Relaxed point defects in InAs (F-43m)

Each is one defect in a periodic cell, named by the atoms that it adds and removes. Nearby atoms may have rearranged, and its site needn't be the most stable one. Unless it was free, the lattice is the bulk crystal's, which may come from another functional.

One interstitial As atom (As65In64, charge +3), loosely relaxed in r2SCAN+rVV10:
129
Lattice="-12.1651 0 12.1651 0 12.1651 12.1651 -12.1651 12.1651 0" pbc="T T T"
In -3.049 3.064 0.012
In -0.105 0.127 0.107
In -6.001 6.024 0.078
In -9.129 9.131 0.192
In -3.036 0.033 3.039
In -6.063 3.064 3.029
In -3.039 6.08 3.042
In -0.013 3.063 3.05
In -9.118 6.087 3.075
In -12.168 9.137 3.076
In -6.078 9.127 3.078
In -9.131 12.176 3.079
As -4.561 4.576 4.565
As -7.604 7.612 4.573
As -10.642 10.649 4.575
As -13.676 13.694 4.569
In -5.965 0.129 5.97
In -0.075 6.022 6.005
In -9.115 3.086 6.073
In -3.027 3.064 6.068
In -12.157 6.095 6.086
In -6.082 6.095 6.085
In -15.165 9.136 6.076
In -9.123 9.129 6.095
In -3.076 9.127 6.08
In -12.161 12.171 6.087
In -6.091 12.167 6.091
In -9.13 15.179 6.082
As -7.602 4.579 7.604
As -10.642 7.607 7.603
As -4.57 7.612 7.607
As -13.671 10.648 7.605
As -7.603 10.649 7.604
As -16.706 13.708 7.63
As -10.642 13.681 7.608
As -13.682 16.735 7.634
In -9.121 0.214 9.121
In -12.168 3.085 9.126
In -6.074 3.086 9.118
In -15.168 6.084 9.126
In -9.122 6.099 9.123
In -3.075 6.086 9.122
In -18.045 9.127 9.118
In -12.15 9.128 9.124
In -6.095 9.128 9.124
In -0.191 9.13 9.131
In -15.167 12.174 9.118
In -9.124 12.157 9.125
In -3.079 12.176 9.13
In -12.167 15.178 9.12
In -6.082 15.179 9.13
In -9.128 18.071 9.127
As -10.642 4.579 10.642
As -13.674 7.611 10.642
As -7.602 7.607 10.645
As -10.643 10.649 10.645
As -4.574 10.649 10.643
As -7.606 13.681 10.643
As -16.682 10.687 10.678
As -19.726 13.737 10.683
As -13.682 13.692 10.655
As -16.723 16.734 10.657
As -10.678 16.692 10.681
As -13.729 19.74 10.686
In -9.127 3.086 12.17
In -12.16 6.094 12.163
In -6.086 6.094 12.161
In -15.168 9.126 12.169
In -9.122 9.128 12.152
In -3.078 9.137 12.17
In -18.232 12.183 12.182
In -12.156 12.165 12.158
In -6.084 12.171 12.162
In -15.205 15.21 12.166
In -9.117 15.179 12.168
In -12.181 18.237 12.182
As -13.682 4.576 13.683
As -16.715 7.646 13.697
As -10.64 7.611 13.676
As -7.603 10.648 13.673
As -19.736 10.687 13.729
As -13.682 10.663 13.685
As -22.781 13.709 13.702
As -16.72 13.697 13.694
As -10.65 13.693 13.685
As -4.564 13.694 13.678
As -19.755 16.734 13.688
As -13.693 16.724 13.694
As -7.631 16.735 13.684
As -10.682 19.739 13.729
As -16.724 19.765 13.688
As -13.69 22.797 13.691
In -9.126 6.084 15.172
In -12.167 9.126 15.171
In -6.076 9.136 15.169
In -15.207 12.169 15.207
In -9.115 12.175 15.169
In -18.248 15.21 15.208
In -12.164 15.21 15.206
In -15.207 18.25 15.208
As -13.694 7.645 16.718
As -16.729 10.664 16.73
As -10.675 10.687 16.686
As -19.761 13.694 16.731
As -13.693 13.698 16.72
As -7.626 13.708 16.708
As -22.779 16.734 16.727
As -16.722 16.725 16.722
As -10.653 16.734 16.723
As -19.727 19.739 16.684
As -13.684 19.765 16.723
As -16.715 22.795 16.717
In -9.118 9.128 18.055
In -12.182 12.182 18.232
In -15.208 15.21 18.248
In -18.236 18.236 18.236
As -13.727 10.687 19.738
As -10.681 13.737 19.725
As -19.738 16.694 19.738
As -16.679 19.737 19.726
As -16.731 13.694 19.761
As -13.685 16.734 19.754
As -22.793 19.785 19.788
As -19.767 22.8 19.777
As -21.279 21.346 21.286
As -13.7 13.709 22.78
As -16.726 16.735 22.777
As -19.783 19.787 22.791
As -22.799 22.803 22.802
